Relaxed surfaces of InSbAlAs (R3m)

Miller indices refer to the conventional cell with roughly a = 4.3 Å, c = 21.1 Å. A slab's termination, or an adsorbate's site, needn't be the most stable one. Unless it was free, the lattice is the bulk crystal's, which may come from another functional.

A (11-20) slab (7 Al, 7 As, 7 In and 7 Sb atoms), relaxed in r2SCAN+rVV10:
28
Lattice="7.4653 0 0 -2.5106 7.0657 0 0 0 27.3278" pbc="T T F"
Sb 2.767 0.89 6.851
As 5.055 4.358 6.96
Al 2.958 3.396 7.653
In -2.19 6.862 7.691
Al 3.817 0.152 9.206
In 6.127 3.583 9.266
Sb 1.314 4.552 9.345
As 6.136 0.938 9.373
In 7.401 0.046 11.536
Sb 2.604 0.983 11.459
Al 2.597 3.647 11.509
As 4.91 4.458 11.483
Al 3.834 0.119 13.664
As 6.138 0.944 13.664
In 6.137 3.592 13.664
Sb 1.33 4.528 13.664
In 7.401 0.046 15.792
Al 2.597 3.647 15.819
As 4.91 4.458 15.845
Sb 2.604 0.983 15.869
As 6.136 0.938 17.954
Sb 1.314 4.552 17.983
Al 3.817 0.152 18.122
In 6.127 3.583 18.062
In -2.19 6.862 19.636
Al 2.958 3.396 19.675
As 5.055 4.358 20.368
Sb 2.767 0.89 20.476

A (01-18) slab (7 Al, 7 As, 7 In and 7 Sb atoms), relaxed in r2SCAN+rVV10 with the first 12 atoms held:
28
Lattice="4.3293 0 0 0 12.2247 0 0 0 27.4416" pbc="T T F"
As 2.165 4.569 11.486
In 0 6.097 11.485
Al 0 0.095 11.642
Sb 2.165 10.784 11.632
As 0 1.503 13.643
In 2.165 3.03 13.642
Sb 0 7.718 13.789
Al 2.165 9.253 13.799
As 2.165 10.661 15.801
In 0 12.189 15.8
Sb 2.165 4.652 15.947
Al 0 6.187 15.957
As 2.165 10.484 6.943
Sb 2.165 4.531 7.045
In 0 11.768 7.678
Al 0 5.808 7.821
As 0 7.67 9.345
In 2.165 9.199 9.264
Al 2.165 3.238 9.395
Sb 0 1.677 9.497
As 0 7.656 17.922
In 2.165 9.189 18.025
Sb 0 1.614 18.111
Al 2.165 3.176 18.202
In 0 5.671 19.618
Al 0 11.791 19.761
As 2.165 4.398 20.344
Sb 2.165 10.504 20.542

A (01-15) slab (6 Al, 6 As, 6 In and 6 Sb atoms), relaxed in r2SCAN+rVV10 with the first 10 atoms held:
24
Lattice="4.3293 0 0 2.1646 9.4091 0 0 0 29.9804" pbc="T T F"
As 2.165 7.378 11.598
Al 4.329 3.058 12.776
Sb 2.165 1.562 13.118
In 2.165 6.374 14.05
As 4.329 4.888 14.401
Al 2.165 0.568 15.579
Sb 2.165 8.481 15.921
In 4.329 3.884 16.853
As 2.165 2.398 17.204
Al 2.165 7.488 18.382
Sb 2.165 6.273 7.236
Al 4.329 7.673 7.734
In 4.329 1.936 8.677
As 2.165 0.448 8.753
Al 2.165 5.651 9.853
Sb 4.329 4.172 10.341
In 4.329 8.859 11.305
Sb 4.329 5.961 18.755
In 2.165 1.54 19.771
As 2.165 9.39 19.913
Al 4.329 4.956 21.298
Sb 2.165 3.413 21.823
In 2.165 7.8 22.005
As 4.329 6.746 23.007

A (10-11) slab (8 Al, 8 As, 8 In and 8 Sb atoms), relaxed in r2SCAN+rVV10 with the first 12 atoms held:
32
Lattice="7.4653 0 0 2.5106 8.2865 0 0 0 27.7217" pbc="T T F"
Al 5.176 2.955 11.289
Al 6.432 7.099 11.289
Sb 3.918 1.075 12.676
Sb 5.173 5.218 12.676
In 1.263 1.879 13.169
In 2.518 6.022 13.169
As 1.272 4.138 14.553
As 2.528 8.281 14.553
Al 5.176 0.693 14.981
Al 6.432 4.837 14.981
Sb 5.173 2.956 16.367
Sb 6.429 7.099 16.367
As 7.848 5.369 7.026
As 8.559 7.774 7.043
Al 4.261 0.755 8.033
Al 5.671 5.273 8.051
Sb 4.02 3.305 8.821
Sb 4.92 7.544 9.073
In 8.732 4.24 9.331
In 7.166 -0.001 9.462
As 7.497 2.299 10.747
As 8.722 6.347 10.917
In 3.754 7.933 16.845
In 2.531 3.734 16.861
As 1.202 1.925 18.201
As 2.484 6.008 18.16
Al 6.333 2.593 18.779
Al 7.678 6.727 18.813
In 2.725 0.659 19.947
In 4.425 6.226 19.941
Sb 5.452 0.641 20.348
Sb 6.694 4.718 20.331
